Relaxed surfaces of MgZnS2 (Pna21)

Miller indices refer to the conventional cell with roughly a = 6.8 Å, b = 7.8 Å, c = 6.3 Å. A slab's termination, or an adsorbate's site, needn't be the most stable one. Unless it was free, the lattice is the bulk crystal's, which may come from another functional.

A (010) slab (8 Mg, 16 S and 8 Zn atoms), relaxed in r2SCAN+rVV10:
32
Lattice="6.343 0 0 0 6.7512 0 0 0 28.1119" pbc="T T F"
S 2.48 3.904 7.045
S 5.508 6.369 7.146
Mg 0.204 4.276 7.565
Zn 3.394 5.848 7.659
S 2.307 0.479 9.134
Zn 6.29 0.543 9.1
Mg 3.139 2.769 9.072
S 5.595 2.787 9.224
S 5.579 6.151 11.05
S 2.322 3.862 11.136
Zn 6.325 3.926 11.14
Mg 3.128 6.162 11.176
S 5.481 2.885 13.035
Mg 6.301 0.595 13.053
Zn 3.145 2.843 13.058
S 2.403 0.624 13.159
S 2.403 4 14.953
Mg 6.301 3.971 15.059
Zn 3.145 6.219 15.054
S 5.481 6.26 15.077
Mg 3.128 2.786 16.936
S 2.322 0.486 16.976
Zn 6.325 0.55 16.972
S 5.579 2.776 17.062
S 5.595 6.163 18.888
S 2.307 3.854 18.978
Zn 6.29 3.919 19.012
Mg 3.139 6.145 19.04
Mg 0.204 0.901 20.546
Zn 3.394 2.472 20.452
S 5.508 2.993 20.966
S 2.48 0.528 21.067

A (010) slab (8 Mg, 16 S and 8 Zn atoms), relaxed in r2SCAN+rVV10:
32
Lattice="6.343 0 0 0 6.7512 0 0 0 28.1053" pbc="T T F"
S 2.492 0.503 7.131
S 5.522 2.954 7.057
Mg 0.183 0.871 7.53
Zn 3.424 2.48 7.658
S 2.412 3.954 9.113
Mg 6.288 3.965 9.106
Zn 3.137 6.198 9.074
S 5.488 6.258 9.227
S 2.316 0.486 11.035
Mg 3.125 2.784 11.146
Zn 6.322 0.545 11.15
S 5.581 2.771 11.151
Zn 6.31 3.918 13.049
S 5.574 6.141 13.031
S 2.3 3.879 13.148
Mg 3.126 6.166 13.067
Mg 6.297 0.585 15.038
S 5.472 2.872 14.957
S 2.403 0.611 15.075
Zn 3.138 2.834 15.057
S 2.409 3.98 16.954
Mg 6.297 3.968 16.959
Zn 3.15 6.206 16.955
S 5.487 6.266 17.07
S 2.317 0.493 18.879
Zn 6.308 0.553 19.031
Mg 3.116 2.787 19
S 5.583 2.797 18.992
Zn 0.253 4.271 20.448
Mg 3.355 5.88 20.575
S 2.351 3.797 21.048
S 5.663 6.248 20.975

A (110) slab (8 Mg, 16 S and 8 Zn atoms), relaxed in r2SCAN+rVV10 with the first 13 atoms held:
32
Lattice="6.343 0 0 0 10.3288 0 0 0 23.7884" pbc="T T F"
Mg 3.17 2.546 10.133
S 5.616 2.478 10.158
Mg 6.341 8.479 11.023
S 2.444 8.445 11.087
Zn 3.184 6.257 11.449
S 5.518 6.24 11.519
S 2.347 1.73 12.276
Zn 0.012 1.802 12.269
Zn 3.184 9.934 12.734
S 5.518 10.006 12.727
S 2.347 5.495 13.485
Zn 0.012 5.478 13.555
S 5.616 3.29 13.916
S 2.424 7.742 7.084
S 5.573 5.509 7.533
Zn 0.299 7.464 7.674
Zn 3.444 5.994 8.013
S 2.429 1.201 8.282
S 5.617 9.217 8.797
Mg 3.128 9.296 8.807
Zn 0.348 0.902 8.908
Mg 6.328 4.779 9.705
S 2.445 4.858 9.747
Mg 3.163 3.264 14.013
Mg 3.438 7.08 14.896
Mg 6.297 9.088 14.935
S 2.437 9.27 14.867
S 5.711 6.786 15.35
Mg 0.235 2.193 15.851
Zn 3.486 0.63 16.061
S 2.524 2.639 16.251
S 5.574 0.241 16.708

A (100) slab (8 Mg, 16 S and 8 Zn atoms), relaxed in r2SCAN+rVV10:
32
Lattice="6.343 0 0 0 7.8169 0 0 0 25.6747" pbc="T T F"
S 5.702 1.017 7.022
S 5.562 4.829 7.111
Mg 3.44 1.001 7.58
Zn 3.475 4.868 7.791
Zn 6.251 2.914 8.188
Mg 6.283 6.841 8.239
S 2.308 2.989 8.313
S 2.413 6.792 8.411
S 5.558 2.877 10.488
Mg 3.114 2.937 10.636
S 5.476 6.895 10.592
Zn 3.146 6.843 10.667
Zn 6.28 0.989 11.646
S 2.281 0.92 11.691
Mg 6.273 4.874 11.687
S 2.379 4.95 11.794
S 5.551 1.041 13.881
Mg 3.101 0.965 13.987
S 5.453 4.829 13.984
Zn 3.109 4.898 14.029
Zn 6.317 2.935 15.008
Mg 6.286 6.846 15.038
S 2.304 2.986 15.083
S 2.386 6.786 15.187
S 5.584 2.883 17.264
Mg 3.111 2.933 17.436
S 5.479 6.897 17.362
Zn 3.08 6.822 17.487
Zn 0.304 0.959 17.883
Mg 0.269 4.909 18.095
S 2.39 0.921 18.564
S 2.531 4.925 18.653

A (210) slab (16 Mg, 32 S and 16 Zn atoms), relaxed in r2SCAN+rVV10 with the first 24 atoms held:
64
Lattice="6.343 0 0 0 17.0293 0 0 0 26.2965" pbc="T T F"
Mg 3.17 13.183 11.043
S 5.616 13.235 10.992
S 2.347 15.467 11.241
Zn 0.012 15.43 11.303
Zn 3.184 2.897 11.857
S 5.518 2.968 11.872
Zn 0.012 5.132 12.073
S 2.347 5.062 12.058
Zn 3.184 9.629 12.627
S 5.518 9.591 12.689
S 2.444 11.824 12.939
Mg 6.341 11.876 12.888
Mg 3.17 16.336 13.358
S 5.616 16.264 13.361
Mg 6.341 1.546 13.672
S 2.444 1.619 13.669
Mg 3.17 6.006 14.142
S 5.616 6.058 14.091
S 2.347 8.291 14.34
Zn 0.012 8.253 14.402
Zn 3.184 12.75 14.956
S 5.518 12.821 14.971
S 2.347 14.915 15.157
Zn 0.012 14.985 15.172
S 5.71 13.522 7.051
S 2.521 16.085 7.366
Mg 3.438 13.903 7.52
S 5.684 3.302 7.811
Mg 0.26 15.565 7.807
S 2.373 5.702 8.063
Mg 3.382 3.577 8.289
Zn 0.271 5.181 8.603
S 5.572 10.072 8.622
Zn 6.274 12.243 8.894
S 2.339 12.26 8.931
Zn 3.464 10.305 9.213
Zn 3.159 16.785 9.464
S 5.514 16.76 9.589
S 2.447 1.966 9.839
Mg 6.331 2.023 9.75
Mg 3.144 6.482 10.201
S 5.609 6.423 10.266
Mg 6.313 8.776 10.504
S 2.43 8.804 10.576
Zn 3.143 2.391 15.794
S 5.5 2.4 15.781
S 2.443 4.641 16.026
Mg 6.325 4.686 16.039
Mg 3.136 9.147 16.517
S 5.599 9.073 16.454
Mg 6.307 11.385 16.824
S 2.428 11.479 16.763
Zn 0.291 0.895 17.032
S 5.601 15.9 17.212
Mg 3.114 15.954 17.295
S 2.395 1.206 17.6
Zn 3.416 5.955 17.645
Zn 0.243 7.487 17.799
S 5.552 5.543 18.161
S 2.379 7.801 18.374
Zn 3.453 12.72 18.416
Mg 0.246 14.272 18.739
S 5.545 12.171 18.961
S 2.53 14.593 19.208

A (320) slab (24 Mg, 48 S and 24 Zn atoms), relaxed in r2SCAN+rVV10:
96
Lattice="6.343 0 0 0 27.0602 0 0 0 24.2319" pbc="T T F"
S 2.321 23.191 7.036
S 5.504 0.576 7.149
S 2.339 2.837 7.119
S 5.651 13.892 7.085
S 2.47 16.49 7.106
S 5.634 20.769 7.053
S 5.501 7.195 7.193
S 2.479 9.672 7.184
Mg 3.341 21.116 7.528
Mg 0.177 9.29 7.614
Mg 3.38 14.341 7.552
Mg 0.211 16.015 7.612
Zn 0.227 22.719 7.648
Zn 3.374 0.95 7.72
Zn 0.209 2.478 7.696
Zn 3.39 7.696 7.726
Mg 3.118 3.967 9.102
Zn 6.286 6.194 9.108
S 2.3 6.268 9.149
Zn 3.134 10.705 9.142
Zn 6.298 12.938 9.078
Zn 3.114 17.445 9.101
Mg 6.287 19.703 9.112
Mg 3.097 24.242 9.051
Mg 6.277 26.476 9.118
S 5.58 3.955 9.173
S 5.49 10.745 9.238
S 2.313 12.896 9.165
S 2.402 19.68 9.247
S 5.559 24.134 9.166
S 2.393 26.583 9.235
S 5.468 17.407 9.252
S 5.559 14.083 11.025
S 2.291 16.334 11.013
S 2.3 23.025 11.047
S 5.567 7.236 11.121
S 2.396 9.662 11.143
Zn 6.295 16.304 11.147
S 5.469 20.903 11.098
Zn 6.303 23.089 11.138
S 5.481 0.517 11.177
Zn 3.138 0.577 11.207
S 2.409 2.809 11.185
Mg 6.295 2.825 11.229
Mg 3.116 7.319 11.197
Mg 6.286 9.575 11.235
Mg 3.111 14.041 11.166
Zn 3.128 20.841 11.162
Mg 3.115 17.449 12.997
Mg 6.287 19.704 13.035
Mg 3.124 24.198 13.003
S 5.581 24.214 13.047
Zn 6.31 26.446 13.025
Zn 3.131 3.934 13.094
S 2.298 6.12 13.134
Zn 6.299 6.183 13.07
Zn 3.124 10.719 13.085
Mg 6.282 12.983 13.066
S 5.568 17.361 13.089
S 2.395 19.787 13.111
S 2.309 26.507 13.055
S 5.472 3.998 13.185
S 5.462 10.689 13.219
S 2.388 12.94 13.207
S 5.564 0.44 14.997
S 5.573 7.343 14.985
S 2.297 9.617 14.98
S 2.318 16.278 14.994
Mg 3.105 0.547 15.114
S 2.387 2.889 15.066
Mg 3.115 7.32 15.12
Zn 6.286 9.578 15.131
S 5.485 14.128 15.067
Zn 6.305 16.318 15.09
Zn 3.114 20.83 15.124
S 5.471 20.755 15.083
S 2.408 23.068 15.059
Mg 6.289 23.056 15.13
Mg 6.268 2.781 15.18
Zn 3.126 14.086 15.154
Zn 0.219 19.328 16.506
Zn 3.38 24.545 16.536
Zn 0.203 26.073 16.512
Zn 3.398 4.305 16.584
Mg 3.383 11.008 16.62
Mg 3.349 17.733 16.618
Mg 0.169 5.908 16.704
Mg 0.208 12.682 16.68
S 5.65 17.352 17.048
S 2.329 19.828 17.039
S 5.642 10.533 17.126
S 2.48 13.131 17.147
S 5.51 24.187 17.113
S 2.333 26.447 17.083
S 5.492 3.833 17.196
S 2.462 6.254 17.179

A (120) slab (16 Mg, 32 S and 16 Zn atoms), relaxed in r2SCAN+rVV10:
64
Lattice="6.343 0 0 0 15.6019 0 0 0 25.749" pbc="T T F"
S 2.395 13.609 7.007
S 2.509 2.009 7.079
S 2.395 9.645 7.093
S 2.529 5.851 7.153
Mg 0.263 1.941 7.696
Mg 0.248 5.88 7.659
Zn 0.315 9.733 7.786
Zn 0.346 13.595 7.775
Zn 3.082 3.902 8.248
Mg 3.103 11.656 8.222
Mg 3.109 15.567 8.21
Zn 3.082 7.789 8.262
S 5.584 11.674 8.344
S 5.481 7.879 8.387
S 5.579 15.488 8.419
S 5.474 3.91 8.453
S 2.3 3.852 10.505
S 2.381 7.851 10.551
S 2.394 11.7 10.624
S 2.309 15.503 10.574
Zn 6.316 3.865 10.656
Mg 6.28 7.796 10.715
Mg 6.288 11.705 10.71
Zn 6.322 15.567 10.669
Mg 3.111 1.898 11.703
S 5.565 1.915 11.699
Mg 3.1 5.813 11.678
Zn 3.097 9.753 11.697
Zn 3.115 13.642 11.711
S 5.549 5.748 11.808
S 5.457 13.715 11.769
S 5.435 9.752 11.866
S 2.264 9.703 13.883
S 2.377 13.707 13.941
S 2.394 1.937 14.05
Mg 6.283 1.954 14.046
S 2.286 5.739 13.98
Zn 6.287 5.813 14.038
Zn 6.269 9.702 14.052
Mg 6.272 13.642 14.071
Mg 3.117 7.75 15.039
Mg 3.109 11.658 15.034
Zn 3.151 3.888 15.079
S 5.565 7.754 15.125
Zn 3.145 15.59 15.092
S 5.471 0 15.244
S 5.481 3.951 15.175
S 5.552 11.603 15.197
S 2.408 3.967 17.33
S 2.302 15.545 17.296
S 2.413 7.78 17.405
S 2.309 11.576 17.362
Mg 6.281 3.887 17.539
Mg 6.274 7.799 17.527
Zn 6.254 11.665 17.487
Zn 6.254 15.552 17.501
Zn 3.517 5.859 17.974
Zn 3.486 9.721 17.963
Mg 3.435 1.912 18.053
Mg 3.419 13.575 18.09
S 5.701 13.603 18.596
S 5.68 1.844 18.67
S 5.567 5.846 18.742
S 5.567 9.809 18.656

A (110) slab (16 Mg, 32 S and 16 Zn atoms), relaxed in r2SCAN+rVV10:
64
Lattice="6.343 0 0 0 20.6575 0 0 0 25.0036" pbc="T T F"
S 2.357 18.025 7.051
S 5.508 15.809 7.534
Zn 0.243 17.762 7.696
Zn 3.38 16.299 8.02
S 2.356 1.171 8.204
S 2.31 11.444 8.266
Mg 3.084 19.61 8.735
S 5.627 9.069 8.78
S 5.568 19.505 8.841
Zn 0.306 0.855 8.917
Zn 0.223 11.093 8.971
Mg 3.323 9.487 9.126
S 2.461 4.913 9.562
Mg 6.27 15.034 9.685
S 2.384 15.179 9.766
Mg 3.078 2.606 9.993
Mg 3.089 12.851 10.048
S 5.55 2.449 10.142
Mg 0.211 4.64 10.148
S 5.548 12.753 10.21
Mg 6.27 8.452 11.023
S 2.395 18.793 11.007
S 2.392 8.43 11.1
Mg 6.281 18.762 11.091
Zn 3.099 6.177 11.345
S 5.458 16.509 11.485
Zn 3.116 16.614 11.48
S 5.446 6.219 11.551
S 2.302 1.777 12.208
S 2.287 12.067 12.25
Zn 6.306 1.788 12.289
Zn 6.281 12.104 12.357
Zn 3.11 20.289 12.647
Zn 3.134 9.948 12.715
S 5.473 9.958 12.796
S 5.459 20.326 12.754
S 2.275 5.516 13.453
Zn 6.288 15.778 13.523
S 2.287 15.884 13.519
Zn 6.271 5.558 13.659
S 5.564 3.305 13.904
Mg 3.11 13.631 13.913
Mg 3.099 3.283 13.981
S 5.566 13.599 13.996
S 2.377 19.639 14.794
Mg 3.382 7.095 14.855
S 2.379 9.287 14.862
Mg 6.25 9.129 15.011
Mg 6.261 19.542 14.956
S 5.556 17.214 15.237
Mg 3.099 17.359 15.318
S 5.633 6.822 15.442
Mg 0.151 2.249 15.878
Zn 3.394 0.642 16.033
Zn 3.478 10.88 16.087
S 2.455 2.666 16.224
S 2.397 12.888 16.162
Mg 6.256 12.783 16.268
S 5.482 0.292 16.737
S 5.527 10.565 16.8
Zn 0.208 16.093 16.984
Zn 3.415 14.631 17.307
S 2.336 16.584 17.469
S 5.529 14.367 17.952

A (210) slab (32 Mg, 64 S and 32 Zn atoms), relaxed in r2SCAN+rVV10:
128
Lattice="6.343 0 0 0 34.0586 0 0 0 27.0295" pbc="T T F"
S 5.664 30.552 7.04
S 2.471 33.11 7.39
Mg 3.399 30.932 7.543
S 5.634 3.279 7.788
S 5.674 20.336 7.782
Mg 0.211 32.584 7.828
S 2.322 5.688 8.038
S 2.344 22.756 8.059
Mg 3.341 3.571 8.296
Mg 3.394 20.654 8.282
Zn 0.228 5.151 8.593
S 5.509 10.087 8.64
Zn 0.25 22.2 8.602
S 5.517 27.094 8.585
S 2.343 12.337 8.864
Zn 6.24 29.257 8.862
S 2.297 29.307 8.972
Zn 3.379 10.395 9.249
Zn 3.429 27.354 9.242
Zn 0.211 11.919 9.398
S 5.523 16.657 9.401
Zn 3.112 33.822 9.482
S 5.464 33.766 9.619
Mg 6.286 2.001 9.722
Mg 6.267 18.936 9.664
S 2.403 19.028 9.806
S 2.399 1.968 9.857
Zn 3.433 17.003 10.016
Mg 3.098 6.505 10.159
Mg 3.116 23.554 10.186
S 5.559 6.385 10.261
S 5.577 23.449 10.254
Mg 6.279 8.716 10.469
Mg 6.288 25.8 10.45
S 2.396 8.81 10.597
S 2.396 25.858 10.616
Mg 3.129 13.225 10.964
S 5.588 13.227 11.026
S 5.56 30.231 10.966
Mg 3.108 30.251 11.099
Zn 6.287 15.476 11.203
S 2.299 15.502 11.278
Zn 6.288 32.424 11.348
S 2.286 32.524 11.273
S 5.466 2.968 11.828
S 5.485 19.971 11.794
Zn 3.126 2.898 11.888
Zn 3.145 19.971 11.857
S 2.301 5.081 12.012
S 2.306 22.13 12.035
Zn 6.304 5.133 12.108
Zn 6.304 22.144 12.062
S 5.484 9.577 12.639
S 5.476 26.61 12.63
Zn 3.142 9.629 12.677
Zn 3.144 26.656 12.7
S 2.411 11.847 12.901
Mg 6.297 11.866 12.939
Mg 6.28 28.897 12.881
S 2.389 28.859 12.962
S 5.563 16.25 13.323
Mg 3.118 16.329 13.425
S 5.559 33.278 13.394
Mg 3.104 33.376 13.403
Mg 6.29 1.554 13.605
Mg 6.276 18.565 13.627
S 2.387 18.663 13.636
S 2.391 1.632 13.707
Mg 3.125 6.016 14.09
S 5.582 6.035 14.129
Mg 3.108 23.044 14.148
S 5.561 23.082 14.067
Zn 6.316 25.285 14.329
S 2.312 8.305 14.391
Zn 6.313 8.254 14.353
S 2.305 25.331 14.4
Zn 3.133 12.749 14.922
S 5.472 12.801 15.018
Zn 3.132 29.797 14.967
S 5.478 29.811 14.994
Zn 6.297 14.984 15.142
S 2.295 14.915 15.201
S 2.313 31.97 15.236
Zn 6.316 31.97 15.172
Zn 3.116 19.517 15.682
Zn 3.115 2.407 15.827
S 5.47 2.38 15.752
S 5.457 19.417 15.756
Mg 6.28 21.69 15.931
S 2.417 4.656 16.003
Mg 6.3 4.657 16.066
S 2.388 21.71 16.064
S 5.567 9.073 16.433
S 5.567 26.083 16.414
Mg 3.108 9.166 16.56
Mg 3.116 26.141 16.579
S 2.388 11.498 16.769
Mg 6.288 28.387 16.843
S 2.406 28.492 16.776
Mg 6.269 11.378 16.871
Zn 0.261 0.879 17.014
S 5.57 15.914 17.173
S 5.574 32.913 17.223
Mg 3.114 15.881 17.307
S 2.293 18.175 17.41
Mg 3.096 33.005 17.366
Zn 6.283 18.119 17.548
S 2.351 1.225 17.628
Zn 3.383 5.964 17.632
Zn 0.208 7.488 17.781
Zn 0.258 24.587 17.787
S 5.469 22.634 18.057
S 5.515 5.546 18.165
Zn 3.069 22.684 18.167
S 2.338 7.795 18.39
Zn 3.4 12.732 18.437
S 2.346 24.847 18.444
Zn 3.421 29.741 18.428
Mg 0.169 14.312 18.734
Mg 0.222 31.287 18.748
S 5.493 12.194 18.992
S 5.516 29.185 18.97
S 2.463 14.604 19.242
Mg 3.382 19.357 19.202
S 2.502 31.605 19.247
Mg 0.227 21.009 19.486
S 5.642 18.831 19.639
S 2.493 21.389 19.99
